Relaxed structures from a DFT study of F on O's site next to a vacancy of Ga in Ga2O3 (C2/m)

They can include metastable forms and reference structures, such as a clean host or a free molecule. Learned potentials proposed many of the starting structures, and made any amorphous part.

A periodic cell (FGa67O101, charge -2), relaxed in DD-r2SCAN (26.5% exact exchange):
169
Lattice="-3.3153 -4.5262 -11.2031 -1.3831 -12.0698 5.6015 -10.7797 6.0349 -5.6015" pbc="T T T"
Ga -13.394 1.519 -15.149
O -12.985 -4.546 -13.42
O -12.987 -1.477 -13.408
O -12.983 1.534 -13.381
Ga -10.095 -0.119 -12.855
O -9.002 -1.526 -12.63
Ga -13.176 -3.017 -12.278
Ga -13.289 -6.032 -12.24
Ga -13.3 0.011 -12.226
O -11.417 -6.05 -11.573
O -11.424 0.01 -11.575
O -5.311 -4.533 -11.533
O -11.509 -3.017 -11.439
O -13.494 -4.593 -10.862
O -13.456 -7.563 -10.842
O -7.355 -6.053 -10.825
O -7.326 -3.004 -10.748
Ga -11.563 -10.592 -10.169
Ga -11.568 -7.546 -10.176
Ga -11.593 -4.48 -10.202
Ga -11.595 -1.564 -10.198
Ga -11.58 1.49 -10.179
Ga -5.494 -6.033 -10.148
Ga -5.504 -3.004 -10.094
O -9.686 -1.502 -9.851
O -9.672 1.509 -9.862
O -9.67 -7.596 -9.839
O -3.605 -6.02 -9.848
O -9.685 -4.563 -9.845
Ga -8.715 -9.136 -9.561
Ga -8.71 -6.068 -9.557
Ga -8.742 -3.033 -9.586
Ga -8.705 -0.007 -9.57
O -11.969 -12.079 -9.013
O -11.897 -9.076 -9.023
O -5.824 -7.545 -9.009
O -11.886 -6.044 -9.031
O -5.826 -4.527 -8.984
O -11.936 -3.022 -8.95
O -5.804 -1.447 -8.984
O -11.903 -0.013 -9.029
O -11.896 2.997 -9.016
O -8.186 -12.084 -7.801
O -8.258 -9.075 -7.796
O -8.257 -6.048 -7.789
O -8.281 -3.028 -7.805
O -8.236 -0.009 -7.814
Ga -5.349 -10.543 -7.255
Ga -11.47 -9.105 -7.253
Ga -5.346 -7.532 -7.251
Ga -11.465 -6.055 -7.265
Ga -11.461 -0.003 -7.266
Ga -11.455 2.994 -7.252
Ga -5.386 -4.469 -7.222
Ga -11.457 -3.033 -7.219
Ga -5.379 -1.356 -7.213
O -4.416 -12.08 -6.962
O -10.494 -10.625 -6.976
O -4.365 -9.039 -6.951
O -10.488 -7.578 -6.968
O -4.419 -5.995 -6.958
O -4.432 -2.939 -6.963
O -10.482 -1.511 -6.953
O -10.451 1.497 -6.985
O -10.489 4.52 -6.978
O -10.478 -4.551 -6.941
Ga -8.596 -10.59 -6.671
Ga -8.595 -7.554 -6.654
Ga -8.594 -1.516 -6.662
Ga -8.5 1.506 -6.686
Ga -8.543 -13.576 -6.601
Ga -8.588 -4.524 -6.64
Ga -2.538 -2.989 -6.618
O -6.692 -10.547 -5.961
O -12.801 -9.061 -5.967
O -6.709 -7.533 -5.98
O -12.782 -6.055 -5.966
O -6.746 -1.493 -5.963
O -6.687 -13.579 -5.941
O -6.727 -4.504 -5.947
O -6.696 1.512 -5.884
O -8.805 0.001 -5.268
O -8.804 3.023 -5.272
O -8.719 -12.043 -5.226
O -8.741 -9.057 -5.247
O -2.721 -7.465 -5.24
O -8.757 -6.042 -5.228
O -2.694 -4.493 -5.236
O -8.771 -3.022 -5.235
O -2.669 -1.506 -5.223
Ga -6.849 -12.088 -4.605
Ga -6.858 -9.001 -4.632
Ga -12.979 -7.552 -4.567
Ga -7.001 0.018 -4.554
Ga -6.995 3.005 -4.561
Ga -6.899 -6.012 -4.533
Ga -6.884 -2.979 -4.549
O -11.085 1.515 -4.256
O -4.988 -15.077 -4.23
O -5.001 -12.056 -4.214
O -5.002 -9.027 -4.223
O -11.075 -7.544 -4.25
O -5.01 -5.975 -4.234
O -11.126 -4.521 -4.24
O -4.985 -2.909 -4.224
O -11.095 -1.517 -4.242
O -5.066 0.151 -4.224
Ga -4.002 -13.566 -3.955
Ga -4.009 -10.54 -3.971
Ga -10.087 -9.046 -3.971
Ga -4.022 -7.492 -3.96
Ga -10.126 -6.015 -3.968
Ga -4.028 -4.445 -3.955
Ga -10.115 -3.029 -3.957
Ga -10.121 -0.004 -3.971
Ga -10.107 3.021 -3.961
Ga -4.009 -1.336 -3.948
F -7.216 -10.536 -3.5
O -7.197 -7.564 -3.409
O -7.22 -4.499 -3.401
O -7.27 -1.492 -3.403
O -7.209 1.514 -3.378
Ga -5.523 1.503 -2.597
O -3.438 -10.553 -2.266
O -3.534 -13.577 -2.2
O -9.626 -9.043 -2.215
O -3.562 -7.52 -2.202
O -9.651 -6.028 -2.207
O -3.589 -4.518 -2.19
O -9.665 -3.027 -2.192
O -3.496 -1.502 -2.202
O -3.674 1.503 -2.116
Ga -6.756 -7.657 -1.633
Ga -6.754 -4.517 -1.639
Ga -6.771 -1.404 -1.646
O -5.819 -6.067 -1.371
O -11.878 -4.537 -1.358
O -5.803 -2.976 -1.368
O -5.687 0.012 -1.422
O -5.728 -11.998 -1.246
O -5.733 -9.095 -1.247
Ga -3.836 -12.04 -1.091
Ga -3.839 -9.064 -1.098
Ga -9.976 -7.539 -1.059
Ga -3.905 -2.998 -1.065
Ga -3.924 -6.041 -1.029
Ga -9.974 -4.53 -1.034
Ga -3.841 -0.015 -0.993
O -8.121 -7.552 -0.371
O -2.022 -6.025 -0.377
O -8.094 -4.537 -0.358
O -2.018 -3.028 -0.367
O -2.013 -9.035 -0.345
Ga -6.103 -10.55 -0.068
O -4.091 -10.556 0.212
O -4.053 -7.533 0.377
O -10.143 -6.034 0.354
O -4.071 -4.538 0.355
Ga -2.315 -10.561 1.048
Ga -2.208 -7.544 1.037
Ga -2.197 -4.525 1.017
O -6.446 -9.2 1.378
O -6.355 -6.144 1.378
Ga -5.385 -7.718 1.654
O -2.532 -12.079 2.191
O -2.549 -9.051 2.195
O -2.502 -6.02 2.191
Ga -2.071 -9.061 3.941
Ga -2.083 -12.079 3.951

A periodic cell (FGa67O101, net moment 2 μB), relaxed in r2SCAN:
169
Lattice="-3.3555 -4.5596 -11.2827 -1.3864 -12.1589 5.6413 -10.8701 6.0794 -5.6413" pbc="T T T"
Ga -13.542 1.512 -15.244
O -13.051 -4.568 -13.489
O -13.057 -1.52 -13.485
O -13.06 1.518 -13.481
Ga -10.179 -3.017 -12.959
Ga -10.182 0.043 -12.94
O -9.201 -1.492 -12.663
O -9.201 -4.545 -12.647
Ga -13.412 -6.083 -12.351
Ga -13.408 -3.04 -12.337
Ga -13.398 0.002 -12.313
O -11.519 -3.031 -11.654
O -11.511 -6.089 -11.642
O -5.401 -4.561 -11.623
O -11.517 0.01 -11.634
O -13.567 -7.592 -10.908
O -7.451 -6.084 -10.935
O -13.556 -4.573 -10.918
O -7.453 -3.037 -10.923
O -13.573 -1.524 -10.912
Ga -11.671 -7.624 -10.298
Ga -11.668 -4.518 -10.29
Ga -11.689 -10.632 -10.214
Ga -5.565 -6.085 -10.228
Ga -5.567 -3.036 -10.222
Ga -11.693 -1.516 -10.208
Ga -11.674 1.532 -10.237
O -9.806 -7.594 -9.864
O -3.64 -6.094 -9.936
O -9.791 -4.555 -9.904
O -9.781 -1.502 -9.919
O -9.758 1.575 -9.906
Ga -8.784 -9.115 -9.625
Ga -8.795 -6.073 -9.642
Ga -8.795 -3.023 -9.629
Ga -8.799 0.032 -9.623
F -12.025 -6.081 -9.153
O -12.036 -12.151 -9.078
O -12.011 -9.069 -9.069
O -5.877 -7.615 -9.079
O -5.889 -4.563 -9.072
O -12.012 -3.072 -9.071
O -5.898 -1.512 -9.073
O -12.019 0.008 -9.072
O -12.026 3.048 -9.069
O -8.326 -9.107 -7.851
O -8.217 -6.101 -7.924
O -8.287 -3.033 -7.872
O -8.336 -0.011 -7.85
O -8.34 -12.139 -7.842
Ga -5.449 -13.676 -7.292
Ga -5.445 -10.645 -7.306
Ga -11.614 -9.027 -7.282
Ga -5.416 -7.601 -7.303
Ga -5.427 -4.561 -7.296
Ga -11.558 -3.174 -7.284
Ga -5.426 -1.502 -7.297
Ga -11.554 -0.049 -7.298
Ga -11.561 3.02 -7.299
O -10.558 4.561 -7.068
O -4.449 -12.163 -7.005
O -10.605 -10.574 -7.027
O -4.439 -9.131 -7.013
O -4.43 -6.08 -7.022
O -10.509 -4.632 -6.955
O -4.446 -3.035 -7.021
O -10.591 -1.587 -7.029
O -10.579 1.497 -7.01
O -10.569 -7.566 -6.785
Ga -8.598 -4.573 -6.758
Ga -8.677 -13.665 -6.686
Ga -8.69 -10.622 -6.676
Ga -8.573 -7.578 -6.708
Ga -2.551 -3.04 -6.681
Ga -8.686 -1.541 -6.684
Ga -8.667 1.507 -6.709
O -6.787 -13.678 -5.996
O -6.777 -10.647 -6.003
O -12.946 -9.126 -5.997
O -6.741 -7.614 -5.995
O -6.761 -4.551 -6.002
O -6.776 -1.509 -6.007
O -6.781 1.531 -6.015
O -12.872 -6.072 -5.841
Ga -10.866 -5.954 -5.634
O -8.861 -6.078 -5.432
O -8.843 -12.15 -5.283
O -8.795 -9.131 -5.278
O -2.715 -4.567 -5.267
O -8.819 -3.036 -5.277
O -2.741 -1.528 -5.285
O -8.839 -0.007 -5.29
O -8.835 3.04 -5.282
Ga -6.945 -12.154 -4.593
Ga -6.93 -9.128 -4.589
Ga -13.167 -7.578 -4.567
Ga -7.049 -6.076 -4.581
Ga -6.959 -3.038 -4.602
Ga -6.959 -0.001 -4.607
Ga -6.945 3.04 -4.593
O -11.169 -7.567 -4.479
O -5.034 -15.197 -4.268
O -5.026 -12.157 -4.269
O -5.025 -9.126 -4.264
O -5.08 -6.079 -4.268
O -11.222 -4.649 -4.283
O -5.054 -3.041 -4.259
O -5.055 0.01 -4.264
O -11.148 1.487 -4.262
O -11.145 -1.592 -4.25
Ga -4.048 -13.678 -3.961
Ga -4.031 -10.639 -3.974
Ga -10.131 -9.042 -3.998
Ga -4.067 -7.583 -3.984
Ga -4.071 -4.571 -3.982
Ga -10.173 -3.176 -3.993
Ga -4.073 -1.515 -3.982
Ga -10.173 -0.057 -3.982
Ga -10.176 3.017 -3.972
O -7.283 -10.644 -3.425
O -7.303 -7.608 -3.435
O -7.313 -4.554 -3.433
O -7.295 -1.514 -3.435
O -7.302 1.526 -3.444
O -3.547 -13.68 -2.201
O -3.547 -10.636 -2.208
O -9.735 -9.101 -2.215
O -3.578 -7.592 -2.215
O -9.666 -6.081 -2.161
O -3.589 -4.56 -2.207
O -9.725 -3.062 -2.204
O -3.605 -1.52 -2.208
O -3.601 1.532 -2.204
Ga -6.796 -10.652 -1.654
Ga -6.814 -7.605 -1.67
Ga -6.814 -4.563 -1.677
Ga -6.818 -1.512 -1.674
O -5.79 -12.159 -1.372
O -5.823 -9.118 -1.375
O -5.833 -6.081 -1.369
O -11.969 -4.566 -1.372
O -5.847 -3.039 -1.345
Ga -3.823 -12.151 -1.055
Ga -3.922 -3.04 -1.051
Ga -3.928 0.005 -1.051
Ga -3.907 -9.116 -1.049
Ga -10.069 -7.629 -1.004
Ga -3.917 -6.084 -1.047
Ga -10.085 -4.535 -1.017
O -2.045 -9.119 -0.359
O -8.174 -7.573 -0.379
O -2.027 -6.084 -0.358
O -8.17 -4.582 -0.377
O -2.03 -3.04 -0.363
O -4.111 -10.627 0.361
O -4.087 -7.591 0.359
O -10.224 -6.068 0.392
O -4.088 -4.553 0.363
Ga -2.178 -7.623 1.036
Ga -2.189 -4.575 1.045
Ga -2.273 -10.654 1.121
O -6.428 -9.104 1.368
O -6.424 -6.072 1.37
Ga -5.445 -10.633 1.659
Ga -5.421 -7.591 1.66
O -2.59 -9.112 2.23
O -2.539 -6.095 2.201
O -2.664 -12.179 2.285
Ga -2.098 -12.164 4.006

A periodic cell (FGa67O101, charge -1, net moment 1 μB), relaxed in r2SCAN:
169
Lattice="-3.3555 -4.5596 -11.2827 -1.3864 -12.1589 5.6413 -10.8701 6.0794 -5.6413" pbc="T T T"
Ga -13.543 1.511 -15.245
O -13.056 -4.57 -13.492
O -13.06 -1.524 -13.483
O -13.063 1.514 -13.482
Ga -10.177 -3.008 -12.958
Ga -10.184 0.067 -12.938
O -9.208 -1.478 -12.661
O -9.203 -4.539 -12.645
Ga -13.413 -6.089 -12.358
Ga -13.416 -3.042 -12.336
Ga -13.403 0.002 -12.314
O -11.521 -3.029 -11.655
O -11.513 -6.088 -11.65
O -5.402 -4.558 -11.623
O -11.52 0.008 -11.635
O -13.566 -7.591 -10.916
O -7.451 -6.081 -10.934
O -13.561 -4.569 -10.922
O -7.456 -3.032 -10.918
O -13.577 -1.528 -10.91
Ga -11.665 -7.629 -10.291
Ga -11.669 -4.517 -10.293
Ga -11.697 -10.626 -10.206
Ga -5.567 -6.084 -10.228
Ga -5.563 -3.035 -10.227
Ga -11.694 -1.516 -10.206
Ga -11.671 1.541 -10.242
O -9.789 -7.593 -9.909
O -3.646 -6.097 -9.915
O -9.791 -4.553 -9.906
O -9.78 -1.493 -9.918
O -9.767 1.59 -9.9
Ga -8.785 -9.117 -9.625
Ga -8.794 -6.071 -9.63
Ga -8.798 -3.018 -9.624
Ga -8.804 0.052 -9.623
F -12.036 -6.075 -9.169
O -12.038 -12.15 -9.075
O -12.008 -9.069 -9.069
O -5.875 -7.618 -9.084
O -5.877 -4.557 -9.074
O -12.004 -3.075 -9.068
O -5.889 -1.513 -9.071
O -12.022 0.007 -9.073
O -12.066 3.031 -9.056
O -8.285 -9.124 -7.866
O -8.161 -6.08 -7.935
O -8.289 -3.033 -7.868
O -8.336 -0.013 -7.851
O -8.34 -12.136 -7.839
Ga -5.451 -13.679 -7.299
Ga -5.454 -10.646 -7.307
Ga -11.552 -8.952 -7.274
Ga -5.436 -7.603 -7.302
Ga -5.426 -4.56 -7.296
Ga -11.543 -3.199 -7.276
Ga -5.411 -1.507 -7.295
Ga -11.553 -0.058 -7.301
Ga -11.565 3.012 -7.298
O -4.453 -12.163 -7.008
O -10.599 -10.558 -7.034
O -4.447 -9.131 -7.017
O -4.438 -6.086 -7.019
O -4.431 -3.038 -7.022
O -10.589 -1.594 -7.03
O -10.581 1.489 -7.005
O -10.582 4.551 -7.013
O -10.509 -7.507 -6.934
O -10.507 -4.65 -6.933
Ga -8.611 -4.583 -6.751
Ga -8.684 -13.657 -6.682
Ga -8.697 -10.609 -6.671
Ga -8.612 -7.574 -6.748
Ga -2.522 -3.036 -6.678
Ga -8.684 -1.544 -6.683
Ga -8.665 1.51 -6.718
O -6.787 -13.678 -5.998
O -6.782 -10.651 -6
O -12.92 -9.123 -6.003
O -6.759 -7.623 -6
O -6.757 -4.539 -6.002
O -6.768 -1.505 -6.01
O -6.776 1.527 -6.015
O -12.884 -6.079 -5.844
Ga -10.863 -6.079 -5.634
O -8.843 -6.08 -5.429
O -8.845 -12.151 -5.278
O -8.818 -9.133 -5.269
O -2.712 -4.572 -5.272
O -8.812 -3.027 -5.274
O -2.722 -1.536 -5.281
O -8.834 -0.008 -5.29
O -8.835 3.035 -5.277
Ga -6.945 -12.154 -4.593
Ga -6.957 -9.124 -4.592
Ga -7.059 -6.082 -4.59
Ga -6.954 -3.039 -4.605
Ga -6.949 0 -4.61
Ga -6.944 3.044 -4.594
Ga -13.123 -7.576 -4.526
O -5.029 -15.196 -4.273
O -5.024 -12.159 -4.274
O -5.037 -9.127 -4.269
O -11.221 -7.497 -4.309
O -5.083 -6.077 -4.273
O -11.22 -4.663 -4.307
O -5.045 -3.037 -4.261
O -11.144 -1.597 -4.255
O -5.043 0.009 -4.262
O -11.148 1.482 -4.263
Ga -4.042 -13.678 -3.965
Ga -4.038 -10.637 -3.977
Ga -10.193 -8.969 -4.007
Ga -4.079 -7.585 -3.987
Ga -4.069 -4.571 -3.986
Ga -10.182 -3.198 -4.009
Ga -4.052 -1.515 -3.984
Ga -10.171 -0.064 -3.987
Ga -10.178 3.014 -3.972
O -7.276 -10.649 -3.423
O -7.299 -7.608 -3.432
O -7.307 -4.553 -3.438
O -7.287 -1.51 -3.438
O -7.296 1.527 -3.445
O -3.544 -13.68 -2.208
O -3.55 -10.638 -2.212
O -9.74 -9.108 -2.217
O -3.588 -7.594 -2.218
O -3.597 -4.564 -2.208
O -9.732 -3.066 -2.215
O -3.611 -1.52 -2.203
O -3.615 1.54 -2.197
O -9.643 -6.089 -2.145
Ga -6.79 -10.656 -1.653
Ga -6.823 -7.607 -1.666
Ga -6.818 -4.564 -1.681
Ga -6.814 -1.51 -1.675
O -5.781 -12.162 -1.369
O -5.825 -9.118 -1.372
O -5.839 -6.083 -1.369
O -11.973 -4.568 -1.373
O -5.846 -3.04 -1.362
Ga -3.806 -12.158 -1.047
Ga -3.906 -9.12 -1.049
Ga -10.08 -7.639 -1.02
Ga -3.922 -6.086 -1.047
Ga -10.088 -4.539 -1.026
Ga -3.926 -3.042 -1.05
Ga -3.927 0.007 -1.048
O -2.045 -9.113 -0.367
O -8.178 -7.581 -0.373
O -2.028 -6.088 -0.363
O -8.173 -4.582 -0.383
O -2.036 -3.047 -0.361
O -4.108 -10.618 0.358
O -4.089 -7.59 0.359
O -10.226 -6.068 0.391
O -4.089 -4.56 0.359
Ga -2.175 -7.629 1.03
Ga -2.19 -4.579 1.042
Ga -2.252 -10.667 1.113
O -6.426 -9.105 1.371
O -6.426 -6.074 1.365
Ga -5.433 -10.632 1.66
Ga -5.422 -7.589 1.664
O -2.588 -9.115 2.224
O -2.532 -6.101 2.196
O -2.717 -12.16 2.295
Ga -2.098 -12.17 3.995

A periodic cell (FGa67O101, charge -2), relaxed in r2SCAN:
169
Lattice="-3.3555 -4.5596 -11.2827 -1.3864 -12.1589 5.6413 -10.8701 6.0794 -5.6413" pbc="T T T"
Ga -13.517 1.529 -15.255
O -13.092 -4.578 -13.515
O -13.094 -1.49 -13.503
O -13.091 1.544 -13.476
Ga -10.187 -0.118 -12.948
O -9.094 -1.539 -12.712
Ga -13.293 -3.039 -12.361
Ga -13.407 -6.076 -12.329
Ga -13.419 0.01 -12.316
O -11.519 -6.093 -11.654
O -11.526 0.009 -11.655
O -5.368 -4.565 -11.613
O -11.603 -3.039 -11.525
O -13.574 -7.617 -10.922
O -7.427 -6.098 -10.904
O -13.612 -4.623 -10.944
O -7.398 -3.026 -10.824
Ga -11.694 -4.512 -10.275
Ga -11.696 -1.576 -10.271
Ga -11.682 1.501 -10.25
Ga -11.665 -10.67 -10.239
Ga -11.67 -7.601 -10.247
Ga -5.55 -6.078 -10.22
Ga -5.559 -3.026 -10.165
O -9.757 -7.65 -9.906
O -3.646 -6.065 -9.916
O -9.772 -4.594 -9.912
O -9.772 -1.514 -9.918
O -9.76 1.52 -9.93
Ga -8.795 -9.201 -9.627
Ga -8.79 -6.112 -9.622
Ga -8.819 -3.054 -9.648
Ga -8.784 -0.007 -9.634
O -12.082 -12.168 -9.077
O -12.009 -9.142 -9.088
O -5.891 -7.601 -9.073
O -11.997 -6.086 -9.097
O -12.015 -0.014 -9.094
O -12.009 3.02 -9.081
O -5.891 -4.561 -9.048
O -12.047 -3.043 -9.016
O -5.868 -1.457 -9.048
O -8.253 -12.174 -7.857
O -8.322 -9.141 -7.852
O -8.344 -3.05 -7.857
O -8.3 -0.008 -7.868
O -8.322 -6.092 -7.843
Ga -5.4 -10.621 -7.309
Ga -11.568 -9.171 -7.306
Ga -5.398 -7.588 -7.305
Ga -11.562 -6.098 -7.32
Ga -5.437 -4.503 -7.276
Ga -11.555 -3.055 -7.274
Ga -5.429 -1.366 -7.265
Ga -11.56 -0.003 -7.32
Ga -11.553 3.017 -7.306
O -4.459 -12.169 -7.014
O -10.585 -10.701 -7.028
O -4.408 -9.106 -7.003
O -10.578 -7.632 -7.019
O -4.461 -6.04 -7.011
O -10.568 -4.584 -6.992
O -4.475 -2.961 -7.016
O -10.572 -1.521 -7.003
O -10.542 1.508 -7.037
O -10.579 4.554 -7.03
Ga -8.672 -10.668 -6.72
Ga -8.67 -7.609 -6.702
Ga -8.663 -4.557 -6.687
Ga -2.566 -3.012 -6.667
Ga -8.669 -1.527 -6.709
Ga -8.577 1.517 -6.734
Ga -8.62 -13.677 -6.648
O -6.747 -13.681 -5.982
O -6.751 -10.626 -6.001
O -12.907 -9.127 -6.007
O -6.769 -7.587 -6.02
O -12.887 -6.098 -6.006
O -6.785 -4.538 -5.986
O -6.805 -1.503 -6.003
O -6.754 1.523 -5.926
O -8.794 -12.131 -5.264
O -8.816 -9.124 -5.287
O -2.749 -7.524 -5.281
O -8.831 -6.086 -5.267
O -2.722 -4.528 -5.277
O -8.845 -3.043 -5.273
O -2.697 -1.516 -5.264
O -8.881 0.002 -5.307
O -8.88 3.044 -5.312
Ga -6.916 -9.069 -4.663
Ga -6.908 -12.176 -4.636
Ga -13.085 -7.608 -4.598
Ga -6.957 -6.057 -4.563
Ga -6.942 -3.001 -4.579
Ga -7.062 0.02 -4.584
Ga -7.057 3.026 -4.591
O -5.032 -15.189 -4.259
O -11.167 -7.6 -4.277
O -5.053 -6.021 -4.262
O -11.217 -4.555 -4.267
O -5.029 -2.932 -4.253
O -11.187 -1.529 -4.269
O -5.109 0.153 -4.254
O -11.177 1.525 -4.284
O -5.045 -12.145 -4.241
O -5.046 -9.094 -4.249
Ga -4.038 -13.667 -3.982
Ga -4.044 -10.618 -3.998
Ga -10.17 -9.113 -3.997
Ga -4.058 -7.549 -3.987
Ga -10.209 -6.06 -3.994
Ga -4.065 -4.479 -3.982
Ga -10.198 -3.052 -3.983
Ga -4.046 -1.347 -3.975
Ga -10.205 -0.005 -3.995
Ga -10.191 3.043 -3.986
F -7.279 -10.615 -3.515
O -7.265 -7.621 -3.433
O -7.289 -4.533 -3.425
O -7.339 -1.503 -3.426
O -7.275 1.525 -3.393
Ga -5.571 1.514 -2.615
O -3.455 -10.632 -2.285
O -3.554 -13.678 -2.217
O -9.694 -9.11 -2.23
O -3.581 -7.575 -2.218
O -9.719 -6.073 -2.222
O -3.61 -4.552 -2.206
O -9.732 -3.049 -2.207
O -3.519 -1.512 -2.218
O -3.706 1.514 -2.136
Ga -6.808 -4.552 -1.653
Ga -6.822 -1.415 -1.659
Ga -6.809 -7.715 -1.645
O -5.864 -6.113 -1.383
O -11.971 -4.57 -1.37
O -5.849 -2.999 -1.379
O -5.738 0.015 -1.426
O -5.775 -12.082 -1.266
O -5.78 -9.167 -1.268
Ga -3.867 -12.129 -1.102
Ga -3.87 -9.132 -1.109
Ga -10.054 -7.595 -1.068
Ga -3.936 -3.02 -1.075
Ga -3.956 -6.086 -1.038
Ga -10.053 -4.564 -1.043
Ga -3.875 -0.013 -1
O -8.184 -7.608 -0.372
O -2.039 -6.071 -0.377
O -8.156 -4.57 -0.359
O -2.034 -3.049 -0.368
O -2.028 -9.103 -0.345
Ga -6.151 -10.629 -0.072
O -4.126 -10.635 0.211
O -4.085 -7.591 0.377
O -10.221 -6.079 0.354
O -4.103 -4.571 0.355
Ga -2.225 -7.6 1.045
Ga -2.213 -4.559 1.026
Ga -2.33 -10.639 1.054
O -6.492 -9.268 1.389
O -6.403 -6.187 1.389
Ga -5.425 -7.773 1.667
O -2.559 -12.167 2.206
O -2.577 -9.119 2.21
O -2.529 -6.065 2.206
Ga -2.095 -12.168 3.977
Ga -2.082 -9.128 3.966
